Relaxed structures: I4/mcm Ir3Si(001) on Fd-3m Y2Ti2O7(100)

2 cells of Ir3Si(001) on 1 of Y2Ti2O7(100), with [1-10] along [011]; the film is strained by −3.6% and −3.6% in the plane and +2.7% along its normal. The learned potential PET-MAD placed the film on the substrate, for up to three pairs of terminations. DFT then relaxed up to 6 Å on each side of the interface, with the rest of the substrate held and the rest of the film rigid, and the same atoms of each slab alone.

The interface (36 Ir, 56 O, 12 Si, 16 Ti and 16 Y atoms), relaxed in r2SCAN+rVV10:
136
Lattice="7.1271 0 0 0 7.1271 0 0 0 48" pbc="T T F"
O 1.437 1.555 6.983
O 1.432 5.567 6.987
Y 1.88 3.56 7.909
Ti 1.342 7.125 7.898
O 6.942 0.001 9.03
O 0.252 3.563 9.238
O 2.249 1.294 9.313
O 2.248 5.834 9.316
O 3.549 3.562 9.729
Y 0.084 1.777 10.413
Y 0.085 5.354 10.411
Ti 3.37 1.833 10.59
Ti 3.372 5.287 10.587
O 3.602 0 11.362
O 5.123 2.097 11.548
O 5.124 5.031 11.547
O 0.037 -0.001 11.778
O 2.043 2.11 11.783
O 2.044 5.018 11.783
O 0.022 3.562 12.306
Y 5.338 0.001 12.919
Ti 5.426 3.565 12.894
Y 1.76 0 13.027
Ti 1.798 3.564 13.135
O 3.564 3.564 13.799
O 3.564 0 14.253
O 1.461 2.103 14.253
O 5.666 2.103 14.253
O 1.461 5.024 14.253
O 5.666 5.024 14.253
O 0 0 14.706
Ti 0 1.782 15.512
Y 3.564 1.782 15.512
Ti 0 5.345 15.512
Y 3.564 5.345 15.512
O 0 3.564 16.319
O 1.461 1.461 16.772
O 5.666 1.461 16.772
O 3.564 3.564 16.772
O 1.461 5.666 16.772
O 5.666 5.666 16.772
O 3.564 0 17.226
Ti 1.782 0 18.032
Ti 5.345 0 18.032
Y 1.782 3.564 18.032
Y 5.345 3.564 18.032
O 0 0 18.838
O 2.103 1.461 19.292
O 5.024 1.461 19.292
O 0 3.564 19.292
O 2.103 5.666 19.292
O 5.024 5.666 19.292
O 3.564 3.564 19.746
Y 0 1.782 20.552
Ti 3.564 1.782 20.552
Y 0 5.345 20.552
Ti 3.564 5.345 20.552
O 3.564 0 21.358
O 0 0 21.812
O 2.103 2.103 21.812
O 5.024 2.103 21.812
O 2.103 5.024 21.812
O 5.024 5.024 21.812
O 0 3.564 22.266
Ti 5.312 3.564 22.945
Y 5.306 0.006 23.001
Y 1.781 0.008 23.131
Ti 1.828 3.57 23.062
O 3.579 3.556 23.823
O 3.607 0.017 24.258
O 5.62 2.095 24.328
O 5.619 5.046 24.305
O 1.565 2.051 24.517
O 1.57 5.087 24.496
O 0.019 0.009 24.73
Ti 6.997 5.315 25.449
Ti 7.003 1.827 25.461
Y 3.635 5.288 25.538
Y 3.625 1.847 25.57
O 0.055 3.57 26.245
O 3.941 3.581 26.762
O 5.973 1.369 26.945
O 5.971 5.785 26.896
O 3.517 7.093 26.913
Ti 4.968 0.048 27.983
Y 5.684 3.61 28.036
O 4.377 1.542 28.971
O 4.887 5.642 29.134
Si 1.322 1.75 30.469
Si 4.468 2.049 30.564
Si 4.264 5.43 30.675
Ir 6.627 0.296 30.822
Ir 6.591 3.157 30.795
Ir 2.296 6.782 30.828
Ir 2.575 3.73 30.853
Si 0.564 5.25 30.851
Ir 4.457 0.442 32.403
Ir 5.795 5.312 32.48
Ir 2.22 1.731 32.781
Ir 4.479 3.076 32.797
Ir 0.896 3.972 33.019
Ir 3.164 5.329 32.978
Ir 6.705 1.727 33.074
Ir 0.89 6.629 33.105
Si 4.531 1.723 34.826
Ir 2.813 0.046 34.907
Ir 2.739 3.48 34.928
Ir 6.198 3.555 34.929
Si 4.54 5.286 34.917
Ir 6.146 7.042 34.934
Si 1.022 1.704 34.966
Si 0.921 5.274 35.027
Ir 0.902 0.4 37.008
Ir 3.13 1.739 37.005
Ir 5.803 1.737 37.007
Ir 0.902 3.073 37.007
Ir 4.465 3.964 37.008
Ir 2.239 5.301 37.007
Ir 6.694 5.302 37.005
Ir 4.466 6.636 37.007
Si 0.912 1.734 39.024
Si 4.469 1.738 39.022
Ir 2.681 3.516 39.032
Ir 6.249 3.522 39.031
Si 0.906 5.302 39.022
Si 4.475 5.297 39.024
Ir 2.686 7.086 39.031
Ir 6.245 7.08 39.032
Ir 4.467 0.439 41.021
Ir 2.201 1.736 41.029
Ir 6.731 1.74 41.012
Ir 4.465 3.037 41.017
Ir 0.903 4.002 41.021
Ir 3.168 5.303 41.012
Ir 5.765 5.3 41.029
Ir 0.902 6.601 41.017

The strained slab of I4/mcm Ir3Si(001) alone (36 Ir and 12 Si atoms), relaxed in r2SCAN+rVV10:
48
Lattice="7.1271 0 0 0 7.1271 0 0 0 24" pbc="T T F"
Ir 6.065 0.151 6.934
Si 0.974 1.504 6.882
Si 4.191 1.84 6.889
Ir 6.397 3.365 6.937
Ir 2.508 3.721 6.935
Si 4.543 5.071 6.881
Si 0.629 5.403 6.886
Ir 2.836 6.925 6.935
Ir 2.225 1.756 8.902
Ir 4.45 3.094 8.917
Ir 5.788 5.319 8.906
Ir 0.885 6.658 8.912
Ir 4.453 0.434 9.061
Ir 6.693 1.76 9.067
Ir 0.89 3.998 9.057
Ir 3.13 5.324 9.07
Ir 2.646 0.01 11.031
Ir 2.699 3.515 11.031
Ir 6.211 3.574 11.031
Si 0.91 5.365 11.049
Ir 6.265 7.079 11.031
Si 0.935 1.777 11.051
Si 4.474 1.802 11.051
Si 4.498 5.34 11.053
Ir 0.888 0.42 13.105
Ir 3.116 1.759 13.102
Ir 5.789 1.758 13.104
Ir 0.888 3.093 13.103
Ir 4.451 3.984 13.105
Ir 2.225 5.321 13.104
Ir 6.68 5.322 13.102
Ir 4.452 6.657 13.103
Si 0.898 1.754 15.121
Si 4.455 1.759 15.118
Ir 2.667 3.537 15.129
Ir 6.235 3.543 15.128
Si 0.892 5.322 15.118
Si 4.461 5.318 15.121
Ir 2.672 7.106 15.128
Ir 6.231 7.1 15.129
Ir 4.453 0.459 17.117
Ir 2.187 1.757 17.126
Ir 6.717 1.76 17.109
Ir 4.451 3.057 17.113
Ir 0.889 4.023 17.117
Ir 3.154 5.323 17.109
Ir 5.751 5.32 17.126
Ir 0.888 6.621 17.113

The interface (36 Ir, 56 O, 12 Si, 16 Ti and 16 Y atoms), relaxed in r2SCAN+rVV10:
136
Lattice="7.1271 0 0 0 7.1271 0 0 0 48" pbc="T T F"
O 1.925 5.839 7.104
Y 2.168 3.989 8.357
Ti 1.789 7.102 8.359
O 2.769 1.557 8.843
O 0.155 0.417 8.969
O 0.303 3.689 9.267
O 4.84 6.044 9.406
O 2.008 5.826 9.636
O 3.584 3.689 9.995
Y 6.817 5.609 10.24
Ti 3.458 1.916 10.627
Y 7.096 2.03 10.636
Ti 3.726 5.542 10.678
O 3.562 0.151 11.542
O 5.071 2.2 11.616
O 2.003 2.161 11.664
O 7.112 0.076 11.792
O 5.132 5.122 11.863
O 2.234 5.06 12.012
O 7.118 3.546 12.428
Y 5.387 0.023 13.132
Ti 5.38 3.6 13.139
Ti 1.793 3.687 13.114
Y 1.768 7.095 13.074
O 3.564 3.564 13.918
O 3.564 0 14.372
O 1.461 2.103 14.372
O 5.666 2.103 14.372
O 1.461 5.024 14.372
O 5.666 5.024 14.372
O 0 0 14.825
Ti 0 1.782 15.632
Y 3.564 1.782 15.632
Ti 0 5.345 15.632
Y 3.564 5.345 15.632
O 0 3.564 16.438
O 1.461 1.461 16.892
O 5.666 1.461 16.892
O 3.564 3.564 16.892
O 1.461 5.666 16.892
O 5.666 5.666 16.892
O 3.564 0 17.345
Ti 1.782 0 18.151
Ti 5.345 0 18.151
Y 1.782 3.564 18.151
Y 5.345 3.564 18.151
O 0 0 18.957
O 2.103 1.461 19.411
O 5.024 1.461 19.411
O 0 3.564 19.411
O 2.103 5.666 19.411
O 5.024 5.666 19.411
O 3.564 3.564 19.865
Y 0 1.782 20.671
Ti 3.564 1.782 20.671
Y 0 5.345 20.671
Ti 3.564 5.345 20.671
O 3.564 0 21.477
O 0 0 21.931
O 2.103 2.103 21.931
O 5.024 2.103 21.931
O 2.103 5.024 21.931
O 5.024 5.024 21.931
O 0 3.564 22.385
Y 1.807 0.029 23.184
Y 5.329 0.061 23.203
Ti 5.352 3.438 23.209
Ti 1.799 3.541 23.15
O 3.55 3.598 23.873
O 1.543 2.072 24.427
O 5.655 2.096 24.433
O 5.582 5.036 24.53
O 3.563 7.117 24.462
O 1.509 5.037 24.585
O 7.119 7.086 24.808
Y 3.528 5.176 25.568
Ti 7.026 5.306 25.572
Ti 0.231 1.671 25.76
Y 3.436 1.66 25.946
O 0.058 3.554 26.285
O 1.49 1.22 26.875
O 3.909 3.568 26.91
O 5.8 1.387 27.044
O 3.743 6.779 27.22
O 6.254 5.707 27.284
Y 5.729 3.472 27.936
Ti 5.24 7.082 28.064
O 4.575 1.611 29.273
Si 3.901 0.811 30.571
Si 0.331 4.655 30.648
Si 0.225 0.568 30.658
Ir 1.616 2.675 30.731
Ir 5.365 5.96 30.666
Ir 5.838 2.881 30.782
Si 3.659 4.163 30.842
Ir 2.204 6.239 30.763
Ir 3.739 2.184 32.51
Ir 5.968 0.842 32.619
Ir 1.51 0.859 32.785
Ir 0.179 5.745 32.762
Ir 0.177 3.099 32.946
Ir 2.406 4.417 32.864
Ir 5.066 4.417 32.943
Ir 3.753 6.667 32.901
Si 0.161 0.904 34.817
Ir 5.469 2.551 34.838
Si 3.716 0.9 34.855
Ir 2.01 2.62 34.855
Si 3.716 4.442 34.912
Si 0.154 4.467 34.903
Ir 1.905 6.217 34.859
Ir 5.58 6.273 34.851
Ir 5.077 0.85 36.931
Ir 2.404 0.851 36.929
Ir 0.177 2.186 36.931
Ir 3.739 3.077 36.932
Ir 1.513 4.414 36.931
Ir 5.968 4.415 36.929
Ir 3.74 5.749 36.931
Ir 0.176 6.64 36.932
Si 0.186 0.847 38.948
Si 3.743 0.851 38.946
Si 0.18 4.415 38.946
Si 3.749 4.41 38.948
Ir 1.955 2.629 38.956
Ir 5.523 2.635 38.955
Ir 1.96 6.199 38.955
Ir 5.519 6.193 38.956
Ir 6.005 0.852 40.936
Ir 3.74 2.15 40.941
Ir 0.177 3.115 40.945
Ir 2.442 4.416 40.936
Ir 0.176 5.713 40.941
Ir 3.741 6.679 40.945
Ir 1.475 0.849 40.953
Ir 5.039 4.413 40.953

The interface (36 Ir, 56 O, 12 Si, 16 Ti and 16 Y atoms), relaxed in r2SCAN+rVV10:
136
Lattice="7.1271 0 0 0 7.1271 0 0 0 48" pbc="T T F"
O 1.437 1.555 6.918
O 1.432 5.567 6.921
Y 1.88 3.56 7.843
Ti 1.342 7.125 7.832
O 6.942 0.001 8.964
O 2.249 1.294 9.247
O 0.252 3.563 9.172
O 2.248 5.834 9.25
O 3.549 3.562 9.663
Y 0.084 1.777 10.347
Y 0.085 5.354 10.345
Ti 3.37 1.833 10.524
Ti 3.372 5.287 10.522
O 3.602 0 11.296
O 5.123 2.097 11.482
O 5.124 5.031 11.481
O 0.037 -0.001 11.713
O 2.043 2.11 11.717
O 2.044 5.018 11.718
O 0.022 3.562 12.24
Ti 5.426 3.565 12.828
Y 5.338 0.001 12.853
Y 1.76 0 12.961
Ti 1.798 3.564 13.069
O 3.564 3.564 13.733
O 3.564 0 14.187
O 1.461 2.103 14.187
O 5.666 2.103 14.187
O 1.461 5.024 14.187
O 5.666 5.024 14.187
O 0 0 14.641
Ti 0 1.782 15.447
Y 3.564 1.782 15.447
Ti 0 5.345 15.447
Y 3.564 5.345 15.447
O 0 3.564 16.253
O 1.461 1.461 16.707
O 5.666 1.461 16.707
O 3.564 3.564 16.707
O 1.461 5.666 16.707
O 5.666 5.666 16.707
O 3.564 0 17.16
Ti 1.782 0 17.966
Ti 5.345 0 17.966
Y 1.782 3.564 17.966
Y 5.345 3.564 17.966
O 0 0 18.773
O 2.103 1.461 19.226
O 5.024 1.461 19.226
O 0 3.564 19.226
O 2.103 5.666 19.226
O 5.024 5.666 19.226
O 3.564 3.564 19.68
Y 0 1.782 20.486
Ti 3.564 1.782 20.486
Y 0 5.345 20.486
Ti 3.564 5.345 20.486
O 3.564 0 21.292
O 0 0 21.746
O 2.103 2.103 21.746
O 5.024 2.103 21.746
O 2.103 5.024 21.746
O 5.024 5.024 21.746
O 0 3.564 22.2
Ti 5.334 3.564 22.903
Ti 1.824 3.545 23.046
Y 5.321 7.12 22.962
Y 1.79 0.003 23.052
O 3.578 3.564 23.675
O 3.603 7.114 24.189
O 5.605 2.081 24.255
O 5.588 5.04 24.288
O 1.581 2.06 24.432
O 1.577 5.063 24.436
O 0.028 7.124 24.615
Ti 6.981 1.798 25.415
Ti 7.008 5.314 25.404
Y 3.652 1.792 25.533
Y 3.591 5.299 25.522
O 0.066 3.55 26.135
O 4.003 3.552 26.631
O 5.998 1.344 26.859
O 6.189 5.825 26.917
O 3.565 7.12 26.857
Y 5.717 3.602 27.965
Ti 4.995 7.04 28.039
O 4.507 5.374 28.681
O 4.612 1.532 28.997
Ir 5.702 2.308 30.58
Ir 4.778 5.784 30.644
Ir 3.442 0.952 30.653
Ir 7.071 4.51 30.718
Ir 7.002 7.124 30.65
Ir 1.178 2.24 30.793
Ir 2.135 5.837 30.782
Ir 3.421 3.573 30.868
Ir 5.285 0.322 32.696
Ir 1.813 0.488 32.736
Si 6.969 2.19 32.747
Ir 5.323 4.043 32.727
Si 3.468 5.758 32.746
Si 7.117 5.833 32.736
Si 3.549 2.204 32.768
Ir 1.687 4.013 32.787
Ir 7.08 0.901 34.776
Ir 2.192 2.234 34.798
Ir 4.845 2.221 34.772
Ir 7.077 3.545 34.791
Ir 3.518 4.469 34.791
Ir 1.278 5.805 34.795
Ir 5.756 5.784 34.818
Ir 3.521 7.111 34.805
Ir 1.738 0.441 36.849
Si 3.519 2.221 36.839
Si 7.084 2.219 36.84
Ir 5.301 4.004 36.849
Si 3.52 5.782 36.84
Si 7.083 5.784 36.839
Ir 5.301 0.438 36.852
Ir 1.737 4.001 36.852
Ir 3.52 0.885 38.873
Ir 1.292 2.219 38.875
Ir 5.749 2.222 38.87
Ir 3.519 3.555 38.873
Ir 7.083 4.448 38.873
Ir 2.185 5.785 38.87
Ir 4.855 5.783 38.875
Ir 7.082 7.118 38.873
Ir 1.736 0.438 40.911
Ir 5.302 0.443 40.91
Ir 1.738 4.007 40.91
Ir 5.299 4.001 40.911
Si 3.517 2.218 40.987
Si 7.084 2.222 40.987
Si 3.521 5.785 40.987
Si 7.081 5.781 40.987

The strained slab of I4/mcm Ir3Si(001) alone (36 Ir and 12 Si atoms), relaxed in r2SCAN+rVV10:
48
Lattice="7.1271 0 0 0 7.1271 0 0 0 24" pbc="T T F"
Ir 3.543 0.903 6.866
Ir 1.284 2.208 6.867
Ir 5.801 2.208 6.867
Ir 3.543 3.513 6.867
Ir 7.106 4.466 6.867
Ir 2.238 5.771 6.867
Ir 4.848 5.771 6.866
Ir 7.106 7.076 6.867
Ir 1.762 0.426 8.861
Ir 5.325 0.428 8.861
Si 3.545 2.207 8.862
Si 7.109 2.209 8.862
Ir 1.762 3.992 8.861
Ir 5.325 3.989 8.861
Si 3.545 5.772 8.862
Si 7.108 5.771 8.862
Ir 7.107 0.885 10.901
Ir 2.22 2.209 10.9
Ir 4.868 2.209 10.902
Ir 7.108 3.532 10.902
Ir 3.544 4.449 10.901
Ir 1.304 5.772 10.902
Ir 5.784 5.773 10.9
Ir 3.544 7.096 10.902
Ir 1.763 0.429 12.963
Ir 5.326 0.426 12.966
Si 3.544 2.209 12.953
Si 7.109 2.207 12.954
Ir 1.762 3.989 12.966
Ir 5.326 3.992 12.963
Si 3.545 5.771 12.954
Si 7.108 5.772 12.953
Ir 3.545 0.873 14.987
Ir 1.317 2.207 14.989
Ir 5.774 2.21 14.984
Ir 3.544 3.543 14.987
Ir 7.109 4.436 14.987
Ir 2.21 5.773 14.984
Ir 4.88 5.771 14.989
Ir 7.107 7.106 14.987
Ir 1.761 0.426 17.025
Ir 5.327 0.431 17.023
Ir 1.764 3.995 17.023
Ir 5.324 3.989 17.025
Si 3.542 2.206 17.101
Si 7.109 2.21 17.1
Si 3.546 5.773 17.1
Si 7.106 5.769 17.101
